Relaxed surfaces of Cu2ZnY (P63/mmc)

Miller indices refer to the conventional cell with roughly a = 4.3 Å, c = 9.2 Å. A slab's termination, or an adsorbate's site, needn't be the most stable one. Unless it was free, the lattice is the bulk crystal's, which may come from another functional.

A (0001) slab (8 Cu, 4 Y and 4 Zn atoms), relaxed in r2SCAN with the first 8 atoms held:
16
Lattice="4.2489 0 0 -2.1244 3.6796 0 0 0 31.1542" pbc="T T F"
Cu 0 2.453 12
Zn 0 0 12.629
Cu 2.124 1.227 13.259
Y 0 2.453 14.804
Cu 2.124 1.227 16.35
Zn 0 0 16.979
Cu 0 2.453 17.609
Y 2.124 1.227 19.154
Cu 2.124 1.227 7.785
Zn 0 0 8.37
Cu 0 2.453 8.59
Y 2.124 1.227 10.438
Cu 0 2.453 20.686
Zn 0 0 21.411
Cu 2.124 1.227 21.99
Y 0 2.453 23.406

A (10-13) slab (40 Cu, 20 Y and 20 Zn atoms), relaxed in r2SCAN:
80
Lattice="4.2489 0 0 0 28.11 0 0 0 26.6881" pbc="T T F"
Zn 0 2.837 7.946
Cu 0 0.422 8.721
Cu 2.124 1.887 8.721
Y 2.124 4.924 8.674
Cu 2.124 14.577 8.695
Cu 2.124 23.488 8.745
Cu 0 9.524 8.777
Cu 0 15.972 8.83
Y 0 18.924 8.822
Zn 2.124 8.296 8.921
Y 2.124 11.484 8.904
Zn 0 22.273 8.933
Y 0 25.464 8.962
Cu 0 6.963 9.116
Cu 2.124 20.95 9.141
Zn 0 13.71 9.726
Zn 2.124 27.753 9.748
Cu 0 11.45 10.798
Y 0 2.113 10.853
Cu 2.124 6.657 10.853
Y 2.124 16.216 10.853
Cu 0 20.732 10.936
Cu 2.124 25.533 10.867
Zn 0 5.305 11
Cu 2.124 13.238 11.041
Zn 2.124 19.387 11.067
Cu 0 27.268 11.077
Y 0 8.577 11.338
Y 2.124 22.669 11.346
Cu 2.124 4.062 11.417
Cu 0 18.148 11.494
Zn 2.124 10.932 12.114
Zn 0 24.986 12.163
Y 0 13.258 12.997
Cu 0 3.852 13.1
Cu 2.124 17.905 13.125
Y 2.124 27.326 13.068
Cu 2.124 8.627 13.239
Zn 2.124 2.495 13.344
Zn 0 16.55 13.344
Cu 0 22.678 13.269
Cu 0 10.422 13.42
Cu 2.124 24.473 13.449
Cu 0 1.138 13.588
Y 2.124 5.773 13.621
Cu 2.124 15.195 13.563
Y 0 19.842 13.691
Zn 0 8.114 14.526
Zn 2.124 22.168 14.575
Cu 0 14.951 15.194
Cu 2.124 0.928 15.271
Y 2.124 10.431 15.342
Y 0 24.523 15.35
Cu 0 5.832 15.611
Zn 2.124 13.713 15.621
Cu 2.124 19.862 15.647
Zn 0 27.795 15.688
Y 0 2.877 15.835
Cu 2.124 7.567 15.821
Cu 0 12.368 15.752
Y 2.124 16.884 15.835
Cu 2.124 26.442 15.835
Cu 0 21.65 15.89
Zn 2.124 5.347 16.94
Zn 0 19.39 16.962
Cu 2.124 12.15 17.547
Cu 0 26.137 17.572
Y 0 7.636 17.726
Zn 0 10.827 17.755
Y 2.124 21.616 17.784
Zn 2.124 24.803 17.767
Cu 2.124 9.612 17.943
Y 0 14.176 17.866
Cu 0 17.128 17.858
Cu 0 23.576 17.911
Y 2.124 0.066 18.014
Cu 2.124 3.103 17.967
Cu 0 4.568 17.967
Cu 2.124 18.523 17.993
Zn 0 2.153 18.742

A (10-12) slab (32 Cu, 16 Y and 16 Zn atoms), relaxed in r2SCAN:
64
Lattice="4.2489 0 0 0 22.7898 0 0 0 26.6604" pbc="T T F"
Cu 0 1.497 7.876
Cu 2.124 3.034 7.899
Y 0 21.265 8.592
Cu 2.124 7.955 8.814
Y 0 9.963 8.846
Cu 2.124 19.29 8.753
Zn 2.124 0.882 8.993
Zn 0 18.129 9.128
Zn 0 6.79 9.274
Zn 2.124 12.488 9.384
Y 0 14.711 9.491
Cu 2.124 5.451 9.566
Cu 2.124 16.825 9.615
Y 0 3.47 9.763
Cu 0 0.591 10.381
Cu 2.124 21.628 10.447
Cu 0 12.09 10.613
Cu 2.124 10.315 10.66
Cu 0 16.825 11.271
Y 2.124 18.883 11.448
Y 2.124 7.531 11.495
Cu 0 5.606 11.554
Zn 2.124 15.533 11.809
Zn 0 21.346 11.846
Zn 2.124 4.346 11.957
Zn 0 9.968 12.007
Y 2.124 1.018 12.28
Cu 0 14.326 12.374
Cu 0 3.036 12.526
Y 2.124 12.407 12.565
Cu 2.124 21.071 13.212
Cu 2.124 9.63 13.331
Cu 0 19.315 13.33
Cu 0 7.874 13.448
Cu 2.124 3.119 14.135
Y 0 16.538 14.096
Cu 2.124 14.619 14.287
Y 0 5.136 14.38
Zn 0 1.808 14.703
Zn 2.124 18.977 14.654
Zn 2.124 7.598 14.815
Zn 0 13.412 14.852
Cu 2.124 0.548 15.106
Y 0 10.062 15.212
Y 0 21.413 15.166
Cu 2.124 12.12 15.39
Cu 2.124 16.854 16.047
Cu 0 18.629 16
Cu 0 7.316 16.213
Cu 2.124 5.563 16.279
Y 2.124 2.685 16.897
Cu 0 12.12 17.045
Cu 0 0.704 17.095
Y 2.124 14.233 17.169
Zn 0 16.456 17.276
Zn 2.124 22.155 17.386
Zn 2.124 10.816 17.532
Zn 0 5.273 17.668
Y 2.124 18.982 17.814
Cu 0 20.99 17.847
Cu 0 9.654 17.908
Y 2.124 7.679 18.069
Cu 0 3.121 18.761
Cu 2.124 4.657 18.784

A (10-16) slab (32 Cu, 16 Y and 16 Zn atoms), relaxed in r2SCAN:
64
Lattice="4.2489 0 0 0 23.73 0 0 0 25.3702" pbc="T T F"
Cu 2.124 8.713 7.937
Y 2.124 16.488 7.94
Cu 2.124 0.698 8.042
Zn 0 10.07 8.168
Zn 2.124 21.951 8.152
Y 2.124 3.565 8.322
Cu 2.124 19.397 8.325
Cu 2.124 11.259 8.39
Cu 0 20.745 8.666
Cu 0 7.741 9.009
Y 0 13.115 9.061
Cu 0 5.221 9.244
Zn 0 18.349 9.187
Zn 2.124 6.552 9.274
Cu 0 15.92 9.648
Y 0 23.673 9.601
Cu 2.124 17.566 10.435
Cu 2.124 1.782 10.499
Y 2.124 9.482 10.462
Zn 0 3.141 10.62
Zn 2.124 14.999 10.636
Y 2.124 20.435 10.812
Cu 2.124 4.584 10.871
Cu 2.124 12.467 10.88
Cu 0 14.131 11.675
Y 0 6.349 11.82
Zn 0 11.623 11.928
Cu 0 22.135 11.993
Zn 2.124 23.483 11.972
Cu 0 1.129 12.186
Y 0 17.007 12.266
Cu 0 9.157 12.447
Cu 2.124 10.682 12.923
Y 2.124 2.831 13.105
Cu 2.124 18.709 13.184
Zn 2.124 8.216 13.442
Zn 0 20.085 13.398
Cu 2.124 21.433 13.378
Y 2.124 13.49 13.551
Cu 2.124 5.708 13.695
Cu 0 7.372 14.49
Cu 0 15.255 14.499
Y 0 23.133 14.559
Zn 0 4.84 14.734
Zn 2.124 16.697 14.75
Cu 0 2.273 14.935
Y 0 10.356 14.908
Cu 0 18.056 14.871
Cu 2.124 3.919 15.722
Y 2.124 19.896 15.769
Zn 0 13.287 16.096
Cu 2.124 14.617 16.126
Zn 2.124 1.49 16.183
Y 2.124 6.723 16.309
Cu 2.124 12.098 16.361
Cu 2.124 22.823 16.705
Cu 0 0.441 17.045
Cu 0 8.58 16.98
Y 0 16.274 17.048
Zn 2.124 9.769 17.202
Zn 0 21.618 17.218
Cu 0 19.14 17.328
Y 0 3.351 17.43
Cu 0 11.125 17.433
